Relaxed structures from a DFT study of CH3NH2 adsorbed on Al/Co-terminated CoAl(110)

They can include metastable forms and reference structures, such as a clean host or a free molecule. Learned potentials proposed many of the starting structures, and made any amorphous part.

A slab (Al32CCo32H5N), relaxed in rev-vdW-DF2 with the first 32 atoms held:
71
Lattice="9.8332 0 0 -3.2777 9.2708 0 0 0 22.5" pbc="T T F"
Al 0 0 6
Co 2.458 0 6
Al 4.917 0 6
Co 7.375 0 6
Co -0.819 2.318 6
Al 1.639 2.318 6
Co 4.097 2.318 6
Al 6.555 2.318 6
Al -1.639 4.635 6
Co 0.819 4.635 6
Al 3.278 4.635 6
Co 5.736 4.635 6
Co -2.458 6.953 6
Al 0 6.953 6
Co 2.458 6.953 6
Al 4.917 6.953 6
Co 0.819 1.159 8.007
Al 3.278 1.159 8.007
Co 5.736 1.159 8.007
Al 8.194 1.159 8.007
Al 0 3.477 8.007
Co 2.458 3.477 8.007
Al 4.917 3.477 8.007
Co 7.375 3.477 8.007
Co -0.819 5.794 8.007
Al 1.639 5.794 8.007
Co 4.097 5.794 8.007
Al 6.555 5.794 8.007
Al -1.639 8.112 8.007
Co 0.819 8.112 8.007
Al 3.278 8.112 8.007
Co 5.736 8.112 8.007
Al 0.001 0 10.016
Co 7.356 0.013 10.003
Co -0.818 2.324 9.987
Al 1.639 2.317 10.015
Co 4.118 2.305 10.006
Al -1.635 4.642 10.014
Co 0.822 4.633 9.995
Al 3.278 4.636 10.017
Co 5.74 4.638 9.991
Al -0.005 6.947 10.016
Co 2.453 6.952 9.99
Al 4.916 6.953 10.017
Co 7.371 6.955 9.996
Co -0.819 9.265 9.99
Al 4.919 0.002 10.056
Al 6.554 2.316 10.056
Co 0.824 1.159 11.943
Co 2.465 3.471 11.935
Co 7.401 3.515 11.942
Co -0.822 5.793 11.947
Co 4.095 5.797 11.945
Co 0.792 8.077 11.945
Co 5.723 8.119 11.938
Al 3.256 1.149 12.07
Co 5.734 1.169 12.145
Al 8.228 1.171 12.059
Al 0.013 3.482 12.148
Al 4.915 3.509 12.078
Al 1.636 5.777 12.145
Al -1.657 8.105 12.146
Al 3.271 8.086 12.073
Al 6.554 5.81 12.151
N 5.882 1.209 14.209
H 6.32 2.115 14.413
H 6.585 0.506 14.464
H 4.244 0.048 14.865
H 3.957 1.808 14.858
C 4.695 1.025 15.082
H 4.971 1.08 16.147

A slab (Al32CCo32H5N), relaxed in rev-vdW-DF2 with the first 32 atoms held:
71
Lattice="9.8332 0 0 -3.2777 9.2708 0 0 0 22.5" pbc="T T F"
Al 0 0 6
Co 2.458 0 6
Al 4.917 0 6
Co 7.375 0 6
Co -0.819 2.318 6
Al 1.639 2.318 6
Co 4.097 2.318 6
Al 6.555 2.318 6
Al -1.639 4.635 6
Co 0.819 4.635 6
Al 3.278 4.635 6
Co 5.736 4.635 6
Co -2.458 6.953 6
Al 0 6.953 6
Co 2.458 6.953 6
Al 4.917 6.953 6
Co 0.819 1.159 8.007
Al 3.278 1.159 8.007
Co 5.736 1.159 8.007
Al 8.194 1.159 8.007
Al 0 3.477 8.007
Co 2.458 3.477 8.007
Al 4.917 3.477 8.007
Co 7.375 3.477 8.007
Co -0.819 5.794 8.007
Al 1.639 5.794 8.007
Co 4.097 5.794 8.007
Al 6.555 5.794 8.007
Al -1.639 8.112 8.007
Co 0.819 8.112 8.007
Al 3.278 8.112 8.007
Co 5.736 8.112 8.007
Al 0.001 0.001 10.017
Co 7.356 0.015 10.006
Co -0.819 2.322 9.991
Al 1.639 2.317 10.017
Co 4.116 2.304 10.003
Al -1.634 4.641 10.014
Co 0.823 4.632 9.996
Al 3.277 4.636 10.016
Co 5.741 4.638 9.987
Al -0.004 6.947 10.015
Co 2.453 6.951 9.99
Al 4.916 6.953 10.015
Co 7.371 6.955 9.995
Co -0.819 9.265 9.99
Al 4.918 0.002 10.056
Al 6.555 2.316 10.056
Co 0.823 1.158 11.946
Co 2.469 3.466 11.938
Co 7.403 3.513 11.943
Co -0.819 5.792 11.947
Co 4.096 5.798 11.943
Co 0.795 8.074 11.944
Co 5.729 8.116 11.935
Al 3.255 1.144 12.073
Co 5.746 1.16 12.145
Al 8.225 1.168 12.078
Al 4.917 3.512 12.059
Al 1.639 5.775 12.146
Al 6.556 5.809 12.148
Al -1.654 8.103 12.145
Al 3.276 8.088 12.07
Al 0.016 3.48 12.151
N 5.729 1.308 14.21
H 6.459 1.998 14.421
H 4.845 1.765 14.461
H 1.837 8.661 14.85
H 3.6 8.925 14.865
C 5.905 0.117 15.08
H 5.861 0.393 16.146

A slab (Al32CCo32H5N), relaxed in rev-vdW-DF2 with the first 32 atoms held:
71
Lattice="9.8332 0 0 -3.2777 9.2708 0 0 0 22.5" pbc="T T F"
Al 0 0 6
Co 2.458 0 6
Al 4.917 0 6
Co 7.375 0 6
Co -0.819 2.318 6
Al 1.639 2.318 6
Co 4.097 2.318 6
Al 6.555 2.318 6
Al -1.639 4.635 6
Co 0.819 4.635 6
Al 3.278 4.635 6
Co 5.736 4.635 6
Co -2.458 6.953 6
Al 0 6.953 6
Co 2.458 6.953 6
Al 4.917 6.953 6
Co 0.819 1.159 8.007
Al 3.278 1.159 8.007
Co 5.736 1.159 8.007
Al 8.194 1.159 8.007
Al 0 3.477 8.007
Co 2.458 3.477 8.007
Al 4.917 3.477 8.007
Co 7.375 3.477 8.007
Co -0.819 5.794 8.007
Al 1.639 5.794 8.007
Co 4.097 5.794 8.007
Al 6.555 5.794 8.007
Al -1.639 8.112 8.007
Co 0.819 8.112 8.007
Al 3.278 8.112 8.007
Co 5.736 8.112 8.007
Co 2.439 0.013 10.003
Al 4.917 0 10.016
Co -0.799 2.305 10.006
Co 4.098 2.324 9.987
Al 6.556 2.317 10.015
Al -1.639 4.636 10.017
Co 0.823 4.638 9.991
Al 3.281 4.642 10.015
Co 5.739 4.633 9.995
Al 4.912 6.947 10.015
Al -0.001 6.953 10.017
Co 2.454 6.955 9.996
Co 7.369 6.951 9.99
Co 4.097 9.265 9.99
Al 0.002 0.002 10.056
Al 1.637 2.316 10.056
Co 5.741 1.159 11.943
Co 2.483 3.515 11.943
Co 7.381 3.471 11.936
Co -0.822 5.797 11.946
Co 4.095 5.794 11.947
Co 0.806 8.119 11.938
Co 5.708 8.076 11.944
Co 0.818 1.167 12.145
Al 3.312 1.171 12.059
Al 8.173 1.15 12.071
Al -0.002 3.509 12.079
Al 4.93 3.482 12.148
Al 6.553 5.777 12.145
Al -1.645 8.085 12.073
Al 3.259 8.106 12.146
Al 1.637 5.81 12.15
N 0.966 1.198 14.21
H 1.337 2.131 14.426
H 1.719 0.547 14.456
H 5.971 9.182 14.843
H 8.838 1.645 14.871
C -0.203 0.913 15.08
H 0.071 0.967 16.145

A slab (Al32CCo32H5N), relaxed in rev-vdW-DF2 with the first 32 atoms held:
71
Lattice="9.8332 0 0 -3.2777 9.2708 0 0 0 22.5" pbc="T T F"
Al 0 0 6
Co 2.458 0 6
Al 4.917 0 6
Co 7.375 0 6
Co -0.819 2.318 6
Al 1.639 2.318 6
Co 4.097 2.318 6
Al 6.555 2.318 6
Al -1.639 4.635 6
Co 0.819 4.635 6
Al 3.278 4.635 6
Co 5.736 4.635 6
Co -2.458 6.953 6
Al 0 6.953 6
Co 2.458 6.953 6
Al 4.917 6.953 6
Co 0.819 1.159 8.007
Al 3.278 1.159 8.007
Co 5.736 1.159 8.007
Al 8.194 1.159 8.007
Al 0 3.477 8.007
Co 2.458 3.477 8.007
Al 4.917 3.477 8.007
Co 7.375 3.477 8.007
Co -0.819 5.794 8.007
Al 1.639 5.794 8.007
Co 4.097 5.794 8.007
Al 6.555 5.794 8.007
Al -1.639 8.112 8.007
Co 0.819 8.112 8.007
Al 3.278 8.112 8.007
Co 5.736 8.112 8.007
Al 0.001 0 10.02
Co 2.456 0.002 9.994
Al 4.919 0 10.011
Co 7.377 0.002 9.999
Al 1.637 2.317 10.011
Co 4.099 2.315 9.995
Al 6.555 2.318 10.02
Co 9.012 2.316 9.998
Al -1.639 4.633 10.011
Co 0.826 4.645 10.017
Al 3.278 4.635 10.019
Co 5.739 4.634 9.994
Co 2.45 6.942 10.022
Al -0.001 6.953 10.019
Al 4.916 6.956 10.011
Co 7.371 6.955 9.994
Co 0.823 1.159 11.941
Co 5.732 1.16 11.943
Co 2.452 3.471 11.925
Co 7.373 3.48 11.941
Co -0.823 5.787 11.925
Co 4.101 5.802 11.925
Co 0.825 8.118 11.925
Co 5.738 8.109 11.942
Al 3.278 1.158 12.14
Al 8.195 1.16 12.14
Al -0.002 3.474 12.119
Al 4.91 3.482 12.133
Al 6.554 5.794 12.14
Al -1.632 8.108 12.133
Al 3.282 8.118 12.119
Al 1.633 5.787 12.388
N 1.729 5.93 14.494
H 2.735 5.907 14.71
H 1.406 6.885 14.7
H 1.362 3.935 15.069
H -0.072 4.99 15.055
C 0.994 4.94 15.316
H 1.122 5.127 16.392

A slab (Al32CCo32H5N), relaxed in rev-vdW-DF2 with the first 32 atoms held:
71
Lattice="9.8332 0 0 -3.2777 9.2708 0 0 0 22.5" pbc="T T F"
Al 0 0 6
Co 2.458 0 6
Al 4.917 0 6
Co 7.375 0 6
Co -0.819 2.318 6
Al 1.639 2.318 6
Co 4.097 2.318 6
Al 6.555 2.318 6
Al -1.639 4.635 6
Co 0.819 4.635 6
Al 3.278 4.635 6
Co 5.736 4.635 6
Co -2.458 6.953 6
Al 0 6.953 6
Co 2.458 6.953 6
Al 4.917 6.953 6
Co 0.819 1.159 8.007
Al 3.278 1.159 8.007
Co 5.736 1.159 8.007
Al 8.194 1.159 8.007
Al 0 3.477 8.007
Co 2.458 3.477 8.007
Al 4.917 3.477 8.007
Co 7.375 3.477 8.007
Co -0.819 5.794 8.007
Al 1.639 5.794 8.007
Co 4.097 5.794 8.007
Al 6.555 5.794 8.007
Al -1.639 8.112 8.007
Co 0.819 8.112 8.007
Al 3.278 8.112 8.007
Co 5.736 8.112 8.007
Al 0.004 0.001 10.009
Co 2.46 0.001 10
Al 4.917 0 10.019
Co 7.373 0.002 9.993
Co -0.817 2.315 9.994
Al 1.639 2.318 10.021
Co 4.096 2.316 10
Al 6.553 2.317 10.012
Al -1.638 4.635 10.018
Co 0.823 4.634 9.994
Al 3.278 4.632 10.009
Co 5.743 4.645 10.02
Co 7.368 6.943 10.02
Al 0 6.955 10.013
Co 2.455 6.954 9.993
Al 4.917 6.953 10.019
Co 0.815 1.155 11.943
Co 5.74 1.155 11.942
Co 2.46 3.482 11.943
Co 7.371 3.471 11.926
Co -0.816 5.8 11.926
Co 4.089 5.783 11.921
Co 0.824 8.11 11.942
Co 5.744 8.123 11.921
Al 3.277 1.159 12.14
Al 8.193 1.159 12.139
Al -0.002 3.478 12.125
Al 4.918 3.471 12.126
Al 1.638 5.795 12.139
Al -1.633 8.113 12.127
Al 3.287 8.106 12.132
Al 6.56 5.792 12.38
N 6.399 5.9 14.476
H 5.439 5.592 14.681
H 6.424 6.905 14.695
H 7.326 4.088 15.021
H -1.442 5.508 15.042
C 7.384 5.15 15.294
H 7.2 5.272 16.371
